Relaxed point defects in Si2ON2 (Cmc21)

Each is one defect in a periodic cell, named by the atoms that it adds and removes. Nearby atoms may have rearranged, and its site needn't be the most stable one. Unless it was free, the lattice is the bulk crystal's, which may come from another functional.

One interstitial F atom (FN64O32Si64, atomic moments summing to 0.8 μB), relaxed in r2SCAN:
161
Lattice="-8.8851 0 9.7122 8.8851 0 9.7122 -8.8851 11.0029 0" pbc="T T T"
N -6.394 7.572 0.755
Si -2.855 1.962 2.403
Si -1.574 4.683 2.429
Si -6.025 7.426 2.428
Si -7.305 10.188 2.435
F -0.544 1.703 2.463
O -4.453 7.104 2.672
O -8.885 9.884 2.715
N -2.078 0.615 3.249
N 1.995 0.664 3.204
N -2.517 3.453 3.186
N -6.948 6.184 3.184
N -6.398 8.931 3.186
Si -1.576 0.825 4.921
Si 1.577 0.821 4.857
Si -6.019 3.58 4.857
Si -2.877 3.59 4.859
Si -7.316 6.33 4.858
Si -1.577 6.336 4.853
Si -11.761 9.073 4.868
Si -6.018 9.079 4.858
O -0.005 1.119 5.104
O -4.448 3.904 5.114
O -8.889 6.657 5.105
O -4.446 9.406 5.099
N -6.383 2.068 5.607
N -2.494 2.082 5.626
N 2.477 2.076 5.615
N -6.948 4.819 5.611
N -1.95 4.827 5.613
N -6.388 7.568 5.613
N -2.501 7.576 5.611
N -10.845 10.314 5.636
N -6.943 10.317 5.619
Si -6.005 1.924 7.278
Si -2.864 1.934 7.3
Si 2.851 1.928 7.285
Si -7.318 4.672 7.285
Si -1.577 4.682 7.285
Si 1.565 4.677 7.282
Si -11.762 7.421 7.293
Si -6.016 7.425 7.286
Si -2.872 7.429 7.284
Si -10.463 10.169 7.308
Si -7.317 10.173 7.29
Si -1.579 10.181 7.277
O -4.433 1.61 7.529
O 4.423 1.608 7.519
O -8.891 4.349 7.527
O -0.007 4.354 7.528
O -4.443 7.103 7.531
O -8.89 9.843 7.537
N -6.893 0.665 8.026
N -1.938 0.687 8.046
N 1.932 0.684 8.041
N -6.39 3.431 8.038
N -2.498 3.443 8.047
N 2.485 3.437 8.041
N -10.833 6.182 8.042
N -6.945 6.184 8.038
N -1.946 6.19 8.041
N 1.936 6.185 8.039
N -6.384 8.936 8.042
N -2.495 8.935 8.04
N -11.395 8.932 8.05
Si -7.313 0.832 9.685
Si -1.571 0.832 9.721
Si 1.574 0.83 9.716
Si 7.313 0.847 9.688
Si -11.771 3.586 9.7
Si -6.023 3.576 9.714
Si -2.875 3.586 9.718
Si 2.862 3.585 9.711
Si -10.461 6.329 9.715
Si -7.316 6.331 9.712
Si -1.575 6.336 9.713
Si 1.568 6.331 9.712
Si -14.916 9.085 9.714
Si -11.77 9.081 9.722
Si -6.01 9.083 9.714
Si -2.864 9.092 9.71
O -8.883 1.174 9.762
O 4.431 3.928 9.95
O 0.002 1.152 9.969
O -4.449 3.902 9.959
O -8.889 6.657 9.958
O -0.003 6.66 9.959
O -13.343 9.411 9.966
O -4.436 9.414 9.962
N 6.34 2.06 10.431
N -6.397 2.065 10.466
N -2.495 2.077 10.468
N 2.502 2.073 10.467
N -10.833 4.816 10.465
N -6.947 4.82 10.466
N -1.952 4.83 10.472
N 1.933 4.821 10.469
N -11.393 7.569 10.469
N -6.383 7.571 10.465
N -2.492 7.583 10.471
N -15.855 10.325 10.466
N -10.836 10.323 10.468
N -6.938 10.323 10.468
N -1.921 10.333 10.468
Si -6.019 1.924 12.139
Si -2.87 1.93 12.14
Si 2.879 1.928 12.139
Si -7.315 4.679 12.141
Si -1.574 4.678 12.143
Si 1.568 4.674 12.142
Si -11.766 7.428 12.142
Si -6.015 7.426 12.138
Si -2.872 7.421 12.139
Si -1.561 10.142 12.129
Si -10.46 10.178 12.141
Si -7.312 10.178 12.14
O -4.441 1.616 12.376
O 4.456 1.618 12.381
O -0.004 4.348 12.387
O -8.888 4.416 12.401
O -4.441 7.104 12.382
O -8.886 9.857 12.382
N -1.943 0.688 12.89
N 1.953 0.685 12.891
N -6.396 3.433 12.894
N -2.502 3.44 12.895
N 2.5 3.437 12.895
N -10.846 6.189 12.897
N -6.929 6.186 12.897
N -1.943 6.189 12.897
N -11.39 8.939 12.892
N -6.386 8.935 12.891
N -2.496 8.931 12.903
Si -1.574 0.833 14.564
Si 1.573 0.829 14.563
Si -6.026 3.58 14.567
Si -2.878 3.581 14.567
Si -7.315 6.332 14.565
Si -1.575 6.33 14.572
Si -11.758 9.085 14.566
Si -6.022 9.08 14.565
O 0 1.157 14.807
O -4.451 3.902 14.81
O -8.888 6.658 14.807
O -4.446 9.402 14.807
N -2.507 2.069 15.316
N -6.949 4.823 15.323
N -1.95 4.821 15.321
N -6.389 7.572 15.323
N -2.501 7.569 15.331
N -10.829 10.324 15.314
N -6.946 10.32 15.315
Si -2.89 1.923 16.987
Si -1.578 4.672 16.994
Si -6.022 7.424 16.996
Si -7.309 10.175 16.99
O -4.45 7.097 17.241
O -8.887 9.868 17.229
N -1.991 0.671 17.74
N -2.512 3.435 17.741
N -6.394 8.93 17.752

One interstitial Ag atom (AgN32O16Si32, charge -1), loosely relaxed in r2SCAN:
81
Lattice="8.8851 -5.5014 0 -8.8851 -5.5014 0 0 -5.5014 -9.7122" pbc="T T T"
Si -1.591 -10.195 -9.71
Si 1.582 -10.193 -9.711
O -0.005 -15.459 -9.586
O -4.463 -12.637 -9.51
O 4.455 -12.638 -9.512
O -0.004 -9.907 -9.477
N -2.484 -14.438 -8.981
N 2.473 -14.435 -8.982
N -6.924 -11.69 -8.968
N 6.916 -11.692 -8.967
N -2.478 -8.924 -8.97
N 2.468 -8.922 -8.971
N -2.04 -11.641 -8.939
N 2.034 -11.638 -8.938
Ag -0.004 -13.513 -8.422
Si -6.031 -9.059 -7.291
Si -2.87 -9.11 -7.302
Si 2.859 -9.108 -7.302
Si 6.021 -9.061 -7.29
Si -1.588 -6.34 -7.296
Si 1.579 -6.338 -7.297
Si -1.373 -11.903 -7.226
Si 1.363 -11.903 -7.228
O -4.458 -9.396 -7.093
O 4.446 -9.396 -7.091
O -0.004 -6.65 -7.078
N -1.956 -10.327 -6.555
N 1.943 -10.326 -6.556
N -2.502 -13.072 -6.524
N 2.493 -13.07 -6.525
N -6.943 -10.325 -6.547
N 6.931 -10.328 -6.546
N -2.508 -7.579 -6.547
N 2.501 -7.576 -6.547
O -0.006 -11.781 -6.186
Si -1.531 -10.183 -4.9
Si 1.523 -10.18 -4.9
Si -6.021 -7.414 -4.871
Si -2.873 -7.441 -4.873
Si 2.866 -7.439 -4.874
Si 6.013 -7.416 -4.87
Si -1.58 -4.676 -4.874
Si 1.571 -4.674 -4.874
O -4.442 -7.111 -4.604
O 4.435 -7.111 -4.603
O -0.005 -4.362 -4.629
O -0.004 -9.729 -4.514
N -1.966 -11.672 -4.11
N 1.958 -11.67 -4.11
N -6.402 -8.932 -4.113
N -2.506 -8.947 -4.125
N 2.497 -8.944 -4.125
N 6.392 -8.935 -4.113
N -1.95 -6.189 -4.12
N 1.943 -6.186 -4.119
Si -2.887 -9.077 -2.462
Si 2.879 -9.075 -2.462
Si -7.311 -6.322 -2.461
Si 7.302 -6.325 -2.46
Si -1.578 -6.333 -2.446
Si 1.569 -6.331 -2.446
Si -2.856 -3.581 -2.444
Si 2.848 -3.579 -2.444
O -0.004 -12.111 -2.201
O -4.462 -9.387 -2.201
O 4.452 -9.387 -2.2
O -0.004 -6.663 -2.2
N -1.997 -10.334 -1.696
N 1.986 -10.332 -1.696
N -6.42 -7.576 -1.69
N -2.497 -7.575 -1.686
N 2.489 -7.572 -1.687
N 6.413 -7.579 -1.69
N -1.943 -4.825 -1.688
N 1.932 -4.822 -1.689
Si -2.879 -7.4 -0.006
Si 2.87 -7.397 -0.008
Si -7.27 -4.71 -0.043
Si 7.259 -4.712 -0.043
Si -2.861 -1.944 -0.022
Si 2.853 -1.942 -0.023

One interstitial Ag atom (AgN32O16Si32, charge -3), loosely relaxed in r2SCAN:
81
Lattice="8.8851 -5.5014 0 -8.8851 -5.5014 0 0 -5.5014 -9.7122" pbc="T T T"
Si -2.915 -12.924 -9.691
Si 2.916 -12.923 -9.693
Si -1.581 -10.244 -9.686
Si 1.581 -10.243 -9.687
Si -7.423 -10.117 -9.696
Si 7.436 -10.116 -9.687
Si -2.8 -7.426 -9.711
O -4.507 -12.581 -9.504
O 4.507 -12.575 -9.508
O 0 -9.903 -9.474
N -7.044 -11.699 -8.966
N 7.046 -11.701 -8.964
N -6.263 -8.971 -8.988
N -2.472 -8.953 -8.964
N 2.471 -8.951 -8.963
N 6.266 -8.972 -8.989
N -1.979 -11.713 -8.932
N 1.981 -11.712 -8.933
Ag 0 -14.257 -7.908
Si -5.981 -9.081 -7.289
Si -2.811 -9.128 -7.284
Si 2.812 -9.128 -7.285
Si 5.984 -9.08 -7.29
Si -1.552 -6.321 -7.282
Si 1.553 -6.321 -7.283
Si -1.224 -11.948 -7.213
Si 1.226 -11.947 -7.214
O -4.4 -9.371 -7.021
O 4.402 -9.367 -7.023
O 0 -6.641 -6.902
N -1.873 -10.35 -6.555
N 1.876 -10.352 -6.556
N -2.433 -13.104 -6.53
N 2.436 -13.104 -6.532
N -6.8 -10.386 -6.489
N 6.798 -10.386 -6.487
N -2.457 -7.6 -6.537
N 2.458 -7.599 -6.538
O 0.001 -11.949 -5.947
Si -1.519 -10.218 -4.877
Si 1.522 -10.22 -4.878
Si -2.873 -7.482 -4.873
Si 2.876 -7.482 -4.874
Si -6.057 -7.445 -4.876
Si 6.06 -7.443 -4.874
Si -1.598 -4.73 -4.861
Si 1.6 -4.729 -4.861
O -4.459 -7.188 -4.661
O 4.461 -7.188 -4.661
O 0.001 -4.48 -4.688
O 0.002 -9.757 -4.478
N -2.007 -11.675 -4.072
N 2.01 -11.677 -4.075
N -2.5 -8.978 -4.104
N 2.503 -8.978 -4.107
N -6.467 -8.941 -4.089
N 6.471 -8.94 -4.089
N -1.987 -6.222 -4.083
N 1.99 -6.223 -4.084
Si -2.915 -9.125 -2.426
Si 2.919 -9.124 -2.429
Si -1.585 -6.386 -2.418
Si 1.586 -6.386 -2.42
Si -7.283 -6.296 -2.417
Si 7.287 -6.294 -2.414
Si -2.789 -3.589 -2.424
Si 2.793 -3.592 -2.425
O 0.002 -12.046 -2.252
O -4.513 -9.358 -2.246
O 4.517 -9.353 -2.246
O 0.001 -6.703 -2.227
N -6.489 -7.619 -1.655
N -2.525 -7.606 -1.666
N 2.525 -7.607 -1.667
N 6.493 -7.618 -1.654
N -1.926 -4.867 -1.668
N 1.927 -4.868 -1.669
N -2.161 -10.404 -1.611
N 2.17 -10.407 -1.616
O 0.006 -9.731 -0.716
Si 2.802 -1.926 0.001

One interstitial Ag atom (AgN32O16Si32, charge -2, atomic moments summing to 0.5 μB), loosely relaxed in r2SCAN:
81
Lattice="8.8851 -5.5014 0 -8.8851 -5.5014 0 0 -5.5014 -9.7122" pbc="T T T"
Si -2.83 -12.926 -9.702
Si 2.833 -12.926 -9.702
Si -1.566 -10.226 -9.705
Si 1.569 -10.226 -9.705
O 0.002 -15.538 -9.631
O 0.002 -9.804 -9.572
O -4.428 -12.656 -9.501
O 4.431 -12.656 -9.5
N -2.492 -14.478 -8.973
N 2.495 -14.478 -8.974
N -6.901 -11.724 -8.956
N -1.928 -11.703 -8.953
N 1.931 -11.703 -8.953
N 6.904 -11.722 -8.956
N -2.497 -8.971 -8.963
N 2.501 -8.972 -8.963
Ag 0.001 -13.934 -7.921
Si -2.85 -9.143 -7.282
Si 2.852 -9.143 -7.282
Si -6.025 -9.047 -7.276
Si 6.027 -9.047 -7.276
Si -1.592 -6.357 -7.288
Si 1.594 -6.357 -7.289
Si -1.185 -11.885 -7.211
Si 1.188 -11.885 -7.212
O -4.447 -9.392 -7.053
O 4.45 -9.39 -7.053
O 0.001 -6.641 -7.081
N -2.464 -13.052 -6.535
N 2.467 -13.053 -6.536
N -6.915 -10.348 -6.535
N -1.902 -10.334 -6.544
N 1.905 -10.335 -6.544
N 6.916 -10.348 -6.535
N -2.493 -7.601 -6.539
N 2.493 -7.602 -6.539
O 0.001 -11.871 -5.866
Si -1.493 -10.231 -4.889
Si 1.497 -10.231 -4.889
Si -2.867 -7.477 -4.868
Si 2.869 -7.478 -4.869
Si -6.028 -7.429 -4.886
Si 6.031 -7.428 -4.885
Si -1.581 -4.703 -4.866
Si 1.583 -4.703 -4.865
O -4.439 -7.16 -4.619
O 4.442 -7.161 -4.62
O 0.001 -4.42 -4.624
O 0.002 -9.724 -4.434
N -2.006 -11.682 -4.075
N 2.008 -11.683 -4.076
N -2.488 -8.977 -4.123
N 2.492 -8.977 -4.122
N -6.412 -8.947 -4.108
N 6.415 -8.947 -4.108
N -1.962 -6.212 -4.112
N 1.964 -6.213 -4.112
Si -2.877 -9.106 -2.463
Si 2.879 -9.106 -2.463
Si -7.296 -6.352 -2.445
Si -1.579 -6.361 -2.439
Si 1.581 -6.361 -2.44
Si 7.298 -6.352 -2.445
Si -2.849 -3.603 -2.441
Si 2.852 -3.604 -2.441
O 0.001 -12.136 -2.215
O -4.456 -9.406 -2.215
O 4.458 -9.406 -2.214
O 0.001 -6.675 -2.22
N -2.008 -10.366 -1.682
N 2.01 -10.367 -1.682
N -6.412 -7.61 -1.668
N -2.483 -7.611 -1.682
N 2.485 -7.611 -1.682
N 6.415 -7.609 -1.668
N -1.955 -4.857 -1.685
N 1.957 -4.857 -1.685
Si -7.259 -4.74 -0.035
Si 7.262 -4.74 -0.035
Si -2.882 -1.979 -0.003
Si 2.885 -1.98 -0.003

One interstitial Ag atom (AgN32O16Si32, atomic moments summing to 0.6 μB), relaxed in r2SCAN:
81
Lattice="8.8851 -5.5014 0 -8.8851 -5.5014 0 0 -5.5014 -9.7122" pbc="T T T"
Si -2.874 -12.935 -9.708
Si 2.865 -12.936 -9.708
Si -7.3 -10.209 -9.69
Si -1.581 -10.173 -9.695
Si 1.572 -10.174 -9.694
Si 7.292 -10.208 -9.69
Si -2.886 -7.439 -9.703
Si 2.877 -7.44 -9.703
O -4.441 -12.625 -9.464
O 4.432 -12.625 -9.463
O -0.004 -9.864 -9.423
O -0.004 -15.59 -9.34
N -2.514 -14.452 -8.948
N 2.506 -14.452 -8.949
N -6.892 -11.702 -8.934
N -2.011 -11.659 -8.91
N 2.002 -11.66 -8.91
N 6.882 -11.7 -8.934
N -2.506 -8.939 -8.942
N 2.498 -8.94 -8.942
Si -6.024 -9.085 -7.27
Si -2.883 -9.078 -7.268
Si 2.873 -9.079 -7.268
Si 6.015 -9.084 -7.27
Si -1.58 -6.339 -7.278
Si 1.57 -6.339 -7.278
Si -1.592 -11.812 -7.246
Si 1.582 -11.813 -7.246
O -0.005 -6.676 -7.05
O -0.005 -12.095 -7.008
O -4.453 -9.399 -7.013
O 4.444 -9.399 -7.013
N -2.481 -13.081 -6.51
N 2.471 -13.081 -6.511
N -6.953 -10.324 -6.528
N -1.962 -10.31 -6.498
N 1.952 -10.311 -6.499
N 6.944 -10.323 -6.528
N -2.51 -7.572 -6.516
N 2.5 -7.572 -6.516
Si -2.903 -7.425 -4.851
Si 2.893 -7.425 -4.852
Si -1.581 -4.679 -4.857
Si 1.572 -4.68 -4.856
Si -1.576 -10.161 -4.832
Si 1.567 -10.161 -4.832
Si -6.045 -7.427 -4.839
Si 6.036 -7.426 -4.838
O -0.004 -9.829 -4.591
O -4.474 -7.115 -4.606
O 4.465 -7.114 -4.607
O -0.004 -4.391 -4.605
N -1.938 -11.678 -4.083
N 1.929 -11.679 -4.083
N -6.417 -8.931 -4.085
N -2.512 -8.928 -4.086
N 2.504 -8.929 -4.086
N 6.409 -8.93 -4.085
N -2.022 -6.161 -4.106
N 2.013 -6.162 -4.107
Si -1.597 -6.328 -2.457
Si 1.588 -6.328 -2.458
Si -2.889 -9.08 -2.418
Si 2.88 -9.081 -2.417
O -0.005 -6.658 -2.431
Si -7.319 -6.33 -2.41
Si 7.31 -6.329 -2.409
Si -2.861 -3.585 -2.418
Si 2.852 -3.586 -2.418
O -0.005 -12.156 -2.156
O -4.46 -9.424 -2.174
O 4.451 -9.423 -2.172
N -1.949 -10.316 -1.656
N 1.94 -10.317 -1.656
N -6.396 -7.577 -1.662
N -2.538 -7.552 -1.684
N 2.528 -7.553 -1.684
N 6.386 -7.576 -1.662
N -1.926 -4.827 -1.66
N 1.917 -4.827 -1.66
Ag -0.004 -7.6 -0.032

One interstitial Ag atom (AgN64O32Si64, charge +1), relaxed in r2SCAN:
161
Lattice="-8.8851 0 9.7122 8.8851 0 9.7122 -8.8851 11.0029 0" pbc="T T T"
N -6.382 7.562 0.754
Si -2.875 1.917 2.44
Si -6.016 7.42 2.428
Si -7.313 10.168 2.435
Si -1.589 4.686 2.46
O -4.444 7.094 2.675
O -8.886 9.848 2.672
N -1.939 0.683 3.182
N 1.94 0.681 3.182
N -2.503 3.433 3.186
N -6.945 6.184 3.182
N -6.385 8.931 3.183
Si -6.011 3.575 4.849
Si -1.571 0.829 4.86
Si 1.571 0.828 4.86
Si -2.871 3.578 4.867
Si -7.312 6.336 4.852
Si -1.573 6.335 4.866
Si -11.756 9.083 4.856
Si -6.015 9.082 4.856
O 0 1.158 5.101
O -4.443 3.902 5.106
O -8.884 6.65 5.109
O -4.444 9.408 5.104
N -6.389 2.069 5.61
N -2.501 2.067 5.614
N 2.502 2.066 5.614
N -6.936 4.821 5.603
N -1.942 4.82 5.611
N -6.384 7.571 5.61
N -2.501 7.574 5.613
N -10.827 10.321 5.609
N -6.944 10.32 5.609
Si -6.01 1.917 7.275
Si -2.866 1.921 7.289
Si 2.866 1.92 7.289
Si -7.292 4.684 7.264
Si -1.57 4.674 7.286
Si 1.569 4.673 7.286
Si -11.76 7.43 7.28
Si -6.01 7.429 7.28
Si -2.871 7.42 7.285
Si -10.456 10.175 7.283
Si -7.315 10.174 7.283
Si -1.572 10.167 7.28
O -4.443 1.603 7.537
O 4.443 1.603 7.537
O -8.886 4.342 7.508
O -0.001 4.346 7.531
O -4.444 7.093 7.532
O -8.886 9.844 7.53
N -6.939 0.679 8.038
N -1.941 0.68 8.04
N 1.942 0.678 8.04
N -6.39 3.432 8.043
N -2.498 3.433 8.04
N 2.497 3.432 8.04
N -10.828 6.184 8.041
N -6.941 6.182 8.041
N -1.942 6.183 8.04
N 1.943 6.182 8.04
N -11.383 8.932 8.039
N -6.388 8.931 8.039
N -2.501 8.932 8.037
Si -7.282 0.795 9.71
Si -1.57 0.825 9.712
Si 1.57 0.823 9.712
Si 7.283 0.795 9.71
Si -5.975 3.571 9.709
Si -2.848 3.578 9.715
Si 2.848 3.577 9.715
Si 5.974 3.572 9.708
Si -10.465 6.349 9.71
Si -7.305 6.347 9.71
Si -1.568 6.329 9.712
Si 1.568 6.327 9.712
Si -14.895 9.065 9.71
Si -11.757 9.086 9.71
Si -6.013 9.085 9.71
Si -2.875 9.066 9.71
Ag -8.886 3.454 9.783
O -8.885 1.139 9.955
O 0 1.15 9.961
O -4.425 3.917 9.968
O 4.424 3.916 9.969
O -8.885 6.639 9.96
O 0 6.665 9.958
O -13.329 9.406 9.959
O -4.442 9.406 9.959
N -6.385 2.065 10.467
N -2.498 2.066 10.467
N 2.498 2.064 10.467
N 6.386 2.066 10.468
N -10.814 4.804 10.465
N -6.957 4.802 10.466
N -1.929 4.818 10.469
N 1.928 4.816 10.469
N -11.392 7.569 10.469
N -6.377 7.567 10.469
N -2.503 7.564 10.466
N -15.827 10.305 10.47
N -10.828 10.318 10.469
N -6.943 10.316 10.469
N -1.945 10.307 10.47
Si -2.864 1.922 12.14
Si 2.865 1.92 12.14
Si -1.568 4.674 12.143
Si 1.568 4.673 12.143
Si -11.763 7.433 12.145
Si -6.007 7.432 12.146
Si -2.868 7.421 12.14
Si -10.456 10.175 12.142
Si -7.315 10.173 12.142
Si -1.573 10.169 12.147
Si -6.01 1.916 12.152
Si -7.296 4.685 12.173
O -4.44 1.596 12.382
O 4.44 1.596 12.381
O 0 4.344 12.399
O -8.885 4.362 12.384
O -4.44 7.095 12.387
O -8.886 9.844 12.388
N -1.939 0.683 12.895
N 1.94 0.681 12.895
N -6.382 3.431 12.899
N -2.502 3.434 12.892
N 2.502 3.433 12.892
N -10.833 6.193 12.901
N -6.936 6.191 12.901
N -1.939 6.186 12.895
N -11.389 8.937 12.896
N -6.383 8.936 12.896
N -2.501 8.933 12.895
Si -1.57 0.827 14.567
Si 1.57 0.826 14.567
Si -6.014 3.577 14.58
Si -2.874 3.576 14.561
Si -7.311 6.334 14.579
Si -1.572 6.337 14.564
Si -11.759 9.083 14.569
Si -6.012 9.083 14.57
O 0 1.154 14.821
O -4.443 3.903 14.818
O -8.885 6.656 14.812
O -4.441 9.408 14.816
N -2.496 2.07 15.323
N -6.944 4.818 15.324
N -1.95 4.823 15.315
N -6.383 7.573 15.325
N -2.5 7.573 15.322
N -10.83 10.322 15.324
N -6.942 10.32 15.324
Si -2.875 1.917 16.988
Si -1.594 4.685 16.976
Si -6.014 7.419 16.997
Si -7.313 10.165 16.993
O -4.441 7.093 17.245
O -8.885 9.852 17.247
N -1.945 0.68 17.75
N -2.496 3.433 17.754
N -6.384 8.931 17.75

One interstitial Ni atom (N32NiO16Si32, charge +2, atomic moments summing to 1.9 μB), loosely relaxed in r2SCAN:
81
Lattice="8.8851 -5.5014 0 -8.8851 -5.5014 0 0 -5.5014 -9.7122" pbc="T T T"
Ni 0.002 -12.786 -9.607
O 0.003 -15.166 -9.52
O 0.003 -9.793 -9.482
O -4.446 -12.534 -9.438
O 4.451 -12.533 -9.438
N -2.495 -14.431 -8.958
N 2.501 -14.43 -8.959
N -1.775 -11.761 -9.031
N 1.78 -11.761 -9.031
N -6.986 -11.686 -8.964
N 6.991 -11.685 -8.964
N -2.527 -8.945 -8.965
N 2.532 -8.945 -8.965
Si -1.58 -11.85 -7.26
Si 1.584 -11.851 -7.26
Si -5.998 -9.097 -7.274
Si -2.865 -9.081 -7.281
Si 2.87 -9.081 -7.28
Si 6.003 -9.098 -7.274
Si -1.561 -6.331 -7.274
Si 1.566 -6.33 -7.275
O 0.002 -12.274 -7.133
O -4.431 -9.432 -7.04
O 4.435 -9.432 -7.04
O 0.002 -6.658 -7.016
N -1.917 -10.332 -6.556
N 1.921 -10.332 -6.556
N -2.532 -13.069 -6.543
N 2.537 -13.069 -6.543
N -6.944 -10.32 -6.527
N 6.949 -10.32 -6.527
N -2.493 -7.574 -6.534
N 2.497 -7.574 -6.535
Si -1.568 -10.187 -4.862
Si 1.573 -10.186 -4.862
Si -5.979 -7.422 -4.855
Si -2.847 -7.427 -4.857
Si 2.852 -7.428 -4.857
Si 5.985 -7.423 -4.854
Si -1.56 -4.662 -4.853
Si 1.566 -4.662 -4.852
O 0.003 -9.865 -4.623
O -4.413 -7.081 -4.597
O 4.418 -7.082 -4.597
O 0.003 -4.309 -4.597
N -1.947 -11.696 -4.115
N 1.952 -11.696 -4.115
N -6.359 -8.94 -4.111
N -2.493 -8.945 -4.114
N 2.498 -8.945 -4.113
N 6.365 -8.94 -4.111
N -1.88 -6.201 -4.096
N 1.885 -6.201 -4.096
Si -2.867 -9.107 -2.448
Si 2.872 -9.107 -2.448
Si -7.314 -6.345 -2.442
Si -1.587 -6.329 -2.423
Si 1.591 -6.328 -2.423
Si 7.319 -6.345 -2.442
Si -2.884 -3.574 -2.439
Si 2.889 -3.574 -2.439
O 0.002 -12.175 -2.19
O -4.433 -9.411 -2.166
O 4.437 -9.411 -2.167
O 0.002 -6.693 -1.943
N -1.933 -10.331 -1.684
N 1.938 -10.332 -1.684
N -6.376 -7.573 -1.675
N -2.483 -7.592 -1.669
N 2.487 -7.592 -1.669
N 6.38 -7.573 -1.675
N -1.944 -4.819 -1.683
N 1.949 -4.819 -1.684
Si -2.917 -7.446 -0.018
Si 2.922 -7.446 -0.019
Si -7.302 -4.677 -0.018
Si 7.307 -4.677 -0.018
Si -1.565 -4.621 -0.028
Si 1.57 -4.621 -0.027
Si -2.859 -1.908 -0.004
Si 2.863 -1.908 -0.004

One interstitial Ni atom (N32NiO16Si32, charge +4, atomic moments summing to 1.6 μB), relaxed in r2SCAN:
81
Lattice="8.8851 -5.5014 0 -8.8851 -5.5014 0 0 -5.5014 -9.7122" pbc="T T T"
Si -2.86 -7.408 -9.709
Si 2.867 -7.409 -9.704
Ni 0.001 -12.777 -9.636
O 0.004 -15.157 -9.535
O 0.005 -9.786 -9.493
O -4.444 -12.538 -9.438
O 4.452 -12.533 -9.447
N -2.491 -14.429 -8.954
N 2.505 -14.431 -8.956
N -1.779 -11.759 -9.031
N 1.778 -11.762 -9.031
N -6.988 -11.685 -8.964
N 6.993 -11.683 -8.963
N -2.524 -8.944 -8.963
N 2.532 -8.944 -8.963
Si -1.577 -11.85 -7.264
Si 1.582 -11.854 -7.269
Si -5.986 -9.09 -7.279
Si -2.863 -9.082 -7.285
Si 2.863 -9.089 -7.285
Si 5.992 -9.089 -7.28
Si -1.561 -6.329 -7.281
Si 1.57 -6.324 -7.281
O 0 -12.269 -7.138
O -4.424 -9.409 -7.023
O 4.43 -9.407 -7.025
O 0.005 -6.599 -6.995
N -1.922 -10.333 -6.557
N 1.926 -10.339 -6.554
N -2.528 -13.069 -6.541
N 2.53 -13.07 -6.54
N -6.914 -10.326 -6.521
N 6.919 -10.326 -6.52
N -2.466 -7.578 -6.529
N 2.468 -7.583 -6.53
Si -1.572 -10.2 -4.87
Si 1.575 -10.197 -4.869
Si -5.965 -7.433 -4.865
Si -2.83 -7.429 -4.855
Si 2.832 -7.432 -4.856
Si 5.966 -7.425 -4.863
Si -1.561 -4.664 -4.852
Si 1.567 -4.66 -4.857
O 0.001 -9.938 -4.613
O -4.399 -7.121 -4.596
O 4.399 -7.115 -4.601
O 0.002 -4.312 -4.63
N -1.986 -11.695 -4.107
N 1.995 -11.693 -4.106
N -6.375 -8.936 -4.106
N -2.456 -8.943 -4.105
N 2.461 -8.944 -4.104
N 6.379 -8.934 -4.109
N -1.883 -6.196 -4.093
N 1.886 -6.196 -4.089
Si -2.858 -9.104 -2.441
Si 2.863 -9.105 -2.442
Si -7.307 -6.349 -2.437
Si -1.595 -6.326 -2.416
Si 1.592 -6.321 -2.412
Si 7.313 -6.35 -2.439
Si -2.886 -3.577 -2.434
Si 2.894 -3.578 -2.435
O 0.004 -12.164 -2.232
O -4.426 -9.403 -2.195
O 4.431 -9.397 -2.195
O 0 -6.669 -1.951
N -1.943 -10.34 -1.679
N 1.95 -10.34 -1.676
N -6.383 -7.577 -1.667
N -2.474 -7.595 -1.668
N 2.474 -7.594 -1.665
N 6.393 -7.579 -1.668
N -1.958 -4.819 -1.68
N 1.961 -4.815 -1.678
Si -2.917 -7.446 -0.021
Si 2.92 -7.441 -0.012
Si -7.301 -4.671 -0.008
Si 7.311 -4.673 -0.013
Si -1.559 -4.615 -0.027
Si 1.569 -4.622 -0.021
